Relaxed structures from a DFT study of an O vacancy near the interface of monoclinic ZrO2(001) on amorphous SiO2

They can include metastable forms and reference structures, such as a clean host or a free molecule. Learned potentials proposed many of the starting structures, and made any amorphous part.

A periodic cell (O355Si78Zr100, charge +1, net moment 1 μB), relaxed in HSE06:
533
Lattice="11.6852 11.6515 0 -11.4247 11.6515 0 0 0 26.6745" pbc="T T T"
O -0.948 1.852 0.149
O 0.551 4.127 0.092
O 2.9 8.716 0.126
O -3.531 8.91 0.124
O 8.024 8.91 0.129
O -8.064 11.428 0.107
O 3.492 11.427 0.109
O -0.816 13.5 0.146
O 0.679 15.777 0.091
O 3.029 20.367 0.127
O 1.192 6.815 0.24
O 1.319 18.467 0.237
O -5.192 15.841 0.354
O 6.365 15.839 0.356
O 0.602 9.389 0.529
O -8.615 13.958 0.546
O 2.94 13.957 0.544
O 0.732 21.041 0.53
O -1.818 5.354 0.564
O -1.689 17.009 0.562
Zr -5.792 11.493 0.668
Zr 5.763 11.494 0.676
O -3.906 11.933 0.652
O 7.649 11.931 0.661
O -6.083 7.092 0.82
O 5.474 7.091 0.825
Zr 3.553 6.833 1.01
Zr -1.463 9.083 1
Zr 3.681 18.484 1.01
Zr -1.333 20.737 1.003
Zr 0.81 2.259 1.271
Zr -3.718 4.522 1.282
Zr 0.942 13.908 1.268
Zr -3.59 16.175 1.279
Zr -2.224 12.45 1.433
Zr 9.332 12.452 1.438
Zr -6.644 14.875 1.423
Zr 4.913 14.873 1.423
Zr 0.144 5.644 1.618
Zr -9.117 10.192 1.58
Zr 2.439 10.19 1.581
Zr 0.274 17.296 1.615
Zr -4.682 8.059 1.691
Zr 6.874 8.059 1.697
O 3.676 4.936 1.81
O -10.209 11.98 1.821
O 1.348 11.979 1.82
O 3.807 16.585 1.807
O -5.638 9.82 1.91
O 5.919 9.819 1.916
O -3.038 14.365 1.85
O 8.518 14.365 1.857
O -0.813 7.425 2.053
O -0.684 19.077 2.054
O -1.353 10.796 2.435
O 10.201 10.796 2.438
O -5.915 13.134 2.396
O 5.639 13.132 2.399
O -3.754 6.226 2.492
O -3.622 17.876 2.496
O 0.917 3.825 2.584
O -8.244 8.456 2.61
O 3.313 8.454 2.612
O 1.048 15.476 2.581
O -2.853 8.737 2.748
O -0.629 1.764 2.786
O 1.738 6.327 2.846
O 8.702 8.737 2.756
O -7.657 11.056 2.82
O 3.899 11.055 2.824
O -0.497 13.416 2.783
O 1.869 17.98 2.839
O -5.058 15.703 2.87
O 6.498 15.701 2.874
O -1.137 5.172 3.267
O 1.26 9.826 3.3
O -3.225 12.221 3.317
O 8.331 12.222 3.326
O -7.866 14.529 3.265
O 3.689 14.529 3.265
O -1.005 16.824 3.265
O 1.387 21.478 3.299
O -5.617 7.656 3.527
O 5.94 7.655 3.535
Zr 2.658 4.659 3.743
Zr -1.973 7.039 3.748
Zr -11.201 11.662 3.697
Zr 0.357 11.662 3.696
Zr -4.218 13.969 3.726
Zr 7.339 13.972 3.736
Zr 2.789 16.311 3.739
Zr -1.841 18.689 3.749
Zr -6.668 9.436 3.78
Zr 4.886 9.436 3.784
Zr -7.42 12.722 4.048
Zr -2.809 10.399 4.119
Zr 8.743 10.401 4.124
Zr 4.136 12.724 4.053
Zr -0.606 3.396 4.191
Zr -5.18 5.751 4.199
Zr 1.793 8.015 4.161
Zr -0.467 15.046 4.184
Zr -5.051 17.4 4.202
Zr 1.923 19.667 4.157
O 4.373 5.426 4.532
O -4.829 10.113 4.498
O 6.723 10.116 4.504
O -9.467 12.445 4.454
O 2.088 12.446 4.457
O -2.482 14.714 4.545
O 4.501 17.082 4.523
O -2.617 3.063 4.554
O -0.223 7.612 4.614
O -0.094 19.263 4.617
O 1.306 3.675 5.145
O -0.932 10.657 5.077
O 10.621 10.655 5.081
O -5.53 12.989 5.065
O 6.026 12.989 5.072
O 1.438 15.329 5.145
O -3.282 5.989 5.151
O -7.891 8.329 5.196
O 3.667 8.328 5.201
O -3.15 17.64 5.157
O -0.299 1.479 5.387
O -2.503 8.448 5.416
O -7.117 10.806 5.388
O 4.434 10.807 5.393
O -0.166 13.133 5.385
O -4.747 15.452 5.425
O 6.804 15.455 5.435
O -2.375 20.097 5.428
O 2.106 6.121 5.464
O 2.229 17.775 5.456
O -7.807 13.731 5.936
O 3.748 13.733 5.939
O 1.505 20.712 5.95
O -0.975 4.431 6.001
O 1.376 9.06 5.953
O -3.203 11.41 5.959
O 8.35 11.402 5.972
O -0.843 16.09 5.992
O 6.011 6.649 6.103
O -5.549 6.658 6.09
Zr 1.609 1.75 6.328
Zr -5.209 11.045 6.333
Zr 6.343 11.047 6.34
Zr 1.74 13.407 6.33
Zr -3.004 4.087 6.392
Zr 3.967 6.407 6.429
Zr -0.605 8.683 6.39
Zr -2.863 15.731 6.371
Zr 4.098 18.058 6.419
Zr -0.472 20.343 6.388
Zr -1.441 12.073 6.734
Zr 10.111 12.079 6.743
Zr -6.07 14.418 6.733
Zr 5.485 14.425 6.747
Zr 0.778 5.105 6.824
Zr -3.791 7.407 6.82
Zr -8.417 9.738 6.777
Zr 3.135 9.743 6.776
Zr 0.907 16.767 6.821
Zr -3.658 19.059 6.824
O -4.764 9.199 7.147
O 6.774 9.184 7.144
O -9.384 11.542 7.083
O 2.166 11.547 7.088
O 4.429 4.579 7.206
O -2.366 13.911 7.182
O 9.183 13.911 7.189
O 4.542 16.226 7.192
O -0.131 6.912 7.289
O -0.012 18.572 7.299
O -0.6 10.375 7.679
O -5.182 12.718 7.691
O 6.371 12.72 7.698
O -0.472 22.024 7.681
O 1.664 3.396 7.759
O -2.923 5.714 7.807
O -7.524 8.033 7.806
O 4.019 8.039 7.814
O 1.765 15.061 7.763
O -2.793 17.347 7.82
O 0.119 1.296 7.999
O -6.712 10.599 7.977
O 4.84 10.597 7.98
O 0.243 12.955 8.003
O -4.341 15.28 8.013
O 7.221 15.304 8.04
O 2.49 5.956 8.101
O -2.107 8.254 8.085
O 2.613 17.614 8.082
O -1.985 19.9 8.108
O 2.008 9.386 8.544
O 2.153 21.032 8.54
O -2.535 11.743 8.56
O 9.027 11.747 8.573
O -7.116 14.109 8.575
O 4.424 14.101 8.578
O -0.321 4.742 8.67
O -4.836 7.094 8.73
O -0.225 16.413 8.675
O 6.709 7.084 8.751
Zr -10.445 11.211 8.924
Zr 1.094 11.224 8.926
Zr -3.442 13.531 8.943
Zr 3.345 4.228 9.016
Zr -5.824 8.883 8.989
Zr 5.716 8.873 8.986
Zr 8.1 13.544 8.952
Zr 3.482 15.898 9.021
Zr -1.246 6.563 9.122
Zr -1.097 18.241 9.132
Zr -6.687 12.259 9.316
Zr 4.861 12.257 9.318
Zr 0.145 2.918 9.419
Zr -2.098 9.922 9.388
Zr 9.457 9.938 9.386
Zr 0.282 14.592 9.419
Zr -4.295 16.857 9.384
Zr -4.399 5.252 9.469
Zr 2.484 7.648 9.474
Zr 2.666 19.276 9.475
O 7.455 9.633 9.739
O -8.692 11.91 9.706
O 2.851 11.9 9.714
O -4.088 9.617 9.776
O -1.85 2.438 9.941
O -1.723 14.142 9.934
O 5.275 16.584 9.912
O 0.531 7.165 9.966
O -6.273 16.618 9.952
O 0.684 18.828 9.957
O -0.225 10.235 10.241
O -0.084 21.881 10.239
O -4.799 12.522 10.293
O 6.754 12.481 10.297
O 2.006 3.203 10.354
O -2.545 5.404 10.436
O -7.101 7.81 10.431
O 2.139 14.867 10.358
O 4.425 7.773 10.454
O 0.474 0.989 10.607
O -6.35 10.313 10.561
O 5.183 10.272 10.569
O 0.594 12.661 10.611
O -4.029 14.987 10.563
O 7.515 14.953 10.578
O -2.574 17.205 10.568
O 2.838 5.605 10.702
O 3.001 17.286 10.675
O -1.779 7.961 10.793
O -1.582 19.631 10.827
O -7.078 13.307 11.102
O 4.472 13.274 11.104
O 2.278 20.584 11.137
O 2.115 8.903 11.156
O 9.032 10.977 11.217
O -2.518 11.06 11.181
O -0.246 3.893 11.312
O -0.114 15.62 11.289
Zr -2.301 3.651 11.646
O -4.802 6.182 11.592
Zr -9.09 12.86 11.58
Zr 2.463 12.859 11.583
Zr -2.153 15.322 11.649
Zr 4.575 5.976 11.692
Zr 7.114 10.479 11.653
Zr -4.428 10.557 11.657
Zr 4.887 17.611 11.68
Zr 0.094 8.312 11.768
Zr 6.299 13.838 11.834
Zr -5.265 13.892 11.82
Zr 0.317 20.005 11.752
Zr -7.655 9.545 11.942
Zr -0.726 11.631 11.89
Zr 10.831 11.627 11.89
Zr 3.862 9.531 11.952
Zr 1.509 4.595 12.104
Zr 1.709 16.282 12.07
O 7.476 8.654 12.275
O -3.97 8.848 12.428
O -8.494 11.23 12.367
O 3.048 11.221 12.378
Zr -3.097 7.109 12.477
O 5.168 15.505 12.542
Zr -2.764 18.752 12.459
O 1.436 6.916 12.619
O -6.408 15.564 12.55
O 1.628 18.589 12.603
O -0.488 9.912 12.737
O -0.331 21.566 12.742
O 2.56 2.908 12.909
O 7.373 12.3 12.93
O -4.18 12.376 12.917
O -1.74 13.342 12.867
O 9.815 13.273 12.882
O 2.701 14.559 12.899
O -7.524 7.781 13.048
O -2.163 4.977 13.149
O 3.968 7.746 13.056
O -6.048 10.629 13.13
O 5.503 10.573 13.143
O 7.796 14.707 13.085
O -3.757 14.78 13.079
O -10.731 12.268 13.21
O 0.813 12.267 13.217
O -1.967 16.663 13.154
O 3.245 5.436 13.343
O -1.009 7.108 13.252
O 3.448 17.101 13.312
O -0.797 18.781 13.284
O 4.921 13.23 13.643
O -6.621 13.277 13.638
Si 4.163 14.747 13.59
Si -7.404 14.776 13.597
Si 2.878 18.594 13.628
O 0.426 4.809 13.703
Si 2.671 6.931 13.655
Si 8.412 13.334 13.701
Si -3.142 13.403 13.696
O 0.631 16.473 13.693
Si -0.928 5.617 14.002
Si -0.713 17.269 14.017
O 1.572 9.872 14.317
Si -6.366 11.729 14.273
Si 5.182 11.686 14.281
O 1.732 21.532 14.304
O -3.21 18.698 14.427
O -3.398 7.028 14.459
Si -10.724 11.343 14.526
Si 0.817 11.342 14.533
O 2.258 7.456 15.125
O -0.691 11.084 15.118
O 3.927 11.131 15.09
O 10.883 11.075 15.115
O -7.62 11.186 15.087
O -7.491 15.209 15.103
O 4.079 15.197 15.093
O 2.441 19.116 15.099
O 8.326 13.322 15.323
O -3.228 13.376 15.318
O -5.273 11.921 15.43
O 6.263 11.892 15.447
O -1.088 5.402 15.599
Si 1.606 8.866 15.604
O -0.892 17.045 15.607
Si 1.779 20.517 15.585
O -2.497 9.183 15.681
O 9.092 9.172 15.682
O -9.916 12.01 15.78
O 1.638 12.005 15.779
Si -3.226 7.733 15.889
Si -3.068 19.375 15.873
O 0.075 8.746 16.081
Si -1.112 9.867 16.116
O 0.248 20.393 16.069
Si -0.946 21.506 16.115
Si -8.62 11.203 16.338
Si 2.926 11.185 16.34
Si 7.022 13.028 16.295
Si -4.527 13.054 16.291
O -4.677 7.912 16.546
O 6.9 7.903 16.525
O -5.431 14.396 16.519
O 6.129 14.379 16.515
Si -6.825 15.244 16.562
Si 4.737 15.232 16.556
O -9.015 9.659 16.692
O 2.503 9.65 16.709
O 4.753 5.162 16.888
O 4.885 16.801 16.891
O -2.256 18.569 17.046
Si -1.192 5.874 17.141
O -2.398 6.943 17.063
Si -1.035 17.52 17.147
O -7.926 14.602 17.54
O 3.632 14.586 17.53
O 0.201 6.559 17.594
O 10.364 10.442 17.596
O -1.221 10.459 17.595
O 3.561 11.941 17.599
O -7.995 11.957 17.605
O 0.337 18.23 17.621
O -6.905 7.729 17.726
O 4.665 7.733 17.709
O -4.202 12.411 17.735
O 7.351 12.4 17.744
Si -5.409 8.365 17.895
Si 6.167 8.354 17.877
Si 4.236 6.195 18.031
O 6.385 9.944 17.98
O -5.188 9.957 17.987
Si 4.369 17.834 18.034
O -1.435 4.719 18.29
O 2.657 6.096 18.271
O -1.281 16.361 18.291
O 2.791 17.727 18.278
Si -8.347 13.321 18.413
Si 3.214 13.308 18.407
O 1.508 1.661 18.752
Si -4.477 11.177 18.782
Si 7.088 11.161 18.784
O 1.645 13.302 18.752
Si 1.199 6.44 18.854
Si 1.343 18.094 18.872
Si -1.422 10.73 19.162
Si 10.147 10.716 19.159
O -4.857 7.749 19.302
O 6.713 7.731 19.283
O 5.023 5.712 19.353
O -3.026 10.819 19.43
O 8.543 10.802 19.422
O 5.162 17.356 19.354
O -0.636 12.085 19.539
O 10.924 12.075 19.54
O 1.252 7.82 19.673
O -7.428 13.38 19.721
O 4.14 13.362 19.71
O 1.417 19.473 19.689
Si -0.748 4.42 19.762
O 0.629 5.275 19.819
Si -0.605 16.071 19.771
O 0.764 16.935 19.839
Si 0.393 1.482 19.919
O -5.55 11.517 19.938
O 6.016 11.494 19.945
Si 0.53 13.13 19.92
O -0.378 2.883 20.047
O -0.737 9.538 20.023
O -0.593 21.176 20.023
O -0.227 14.538 20.058
Si -5.363 6.476 20.158
Si 6.194 6.472 20.152
O -4.122 5.493 20.405
O -3.996 17.133 20.402
O -9.725 10.22 20.521
O 1.826 10.209 20.515
Si 0.706 9.027 20.568
Si 0.851 20.679 20.574
Si 4.977 12.444 20.731
Si -6.585 12.46 20.736
O -1.712 4.845 20.993
O -1.583 16.493 20.992
O 1.327 12.642 21.266
O -10.232 12.653 21.267
Si -3.176 5.018 21.623
O -6.038 6.865 21.588
O 5.523 6.87 21.582
Si -9.334 11.336 21.644
Si 2.224 11.323 21.638
O 3.828 11.641 21.586
O -7.73 11.655 21.594
O -5.603 13.42 21.571
O 5.953 13.411 21.567
Si -3.047 16.669 21.622
O 0.553 8.582 22.124
O -6.154 15.909 22.097
O 5.399 15.902 22.095
O 0.691 20.238 22.129
O -3.646 15.256 22.212
O 7.907 15.253 22.205
Si -5.155 14.684 22.444
Si 6.4 14.677 22.44
Si 5.094 5.76 22.68
Si 5.223 17.403 22.683
O -3.19 6.191 22.767
O -3.062 17.847 22.76
O -9.799 10.702 23.086
O 1.761 10.689 23.081
O 3.603 5.881 23.23
O 3.732 17.524 23.232
Si 0.782 9.426 23.485
Si 0.912 21.086 23.488
O -5.481 5.904 23.96
O -0.639 9.925 24.049
O -5.347 14.145 23.969
O 6.208 14.14 23.966
O -5.351 17.566 23.958
Si -4.069 6.648 24.066
Si -3.937 18.305 24.062
O -0.512 21.579 24.051
O -4.316 8.222 24.319
O 7.244 8.227 24.32
O -1.191 12.361 24.439
O 10.363 12.364 24.442
O -0.203 3.007 24.519
O 1.737 4.711 24.458
O -0.077 14.658 24.518
O 1.868 16.354 24.459
O -3.151 10.477 24.566
O 8.402 10.483 24.572
Si 3.249 5.202 24.664
O 1.364 8.492 24.672
O -7.87 13.111 24.678
O 3.688 13.107 24.678
Si 3.379 16.847 24.667
O 1.495 20.15 24.674
O -0.735 5.532 24.855
Si -1.631 10.861 24.888
Si 9.923 10.865 24.892
O -0.603 17.185 24.854
Si -6.59 14.105 24.98
Si 4.968 14.101 24.98
O -7.245 15.571 25.032
O 4.312 15.567 25.036
Si 0.354 4.388 25.157
Si 0.483 16.038 25.156
Si -0.35 1.63 25.304
Si -0.219 13.279 25.301
O -3.308 6.074 25.381
Si -4.163 9.476 25.352
Si 7.393 9.478 25.357
O -3.175 17.727 25.375
O 3.47 6.232 25.836
O -5.494 10.276 25.773
O 6.061 10.275 25.78
O -10.274 12.738 25.76
O 1.282 12.737 25.757
O 3.597 17.879 25.837
Si -1.769 6.252 25.862
Si -1.638 17.906 25.86
O -1.324 7.764 26.103
Si -8.638 12.76 26.066
Si 2.918 12.758 26.065
O -1.193 19.418 26.103
Si 1.402 8.296 26.273
Si 1.531 19.949 26.273
O -6.16 13.507 26.443
O 5.397 13.504 26.444
O -1.497 10.848 26.509
O 10.059 10.85 26.512
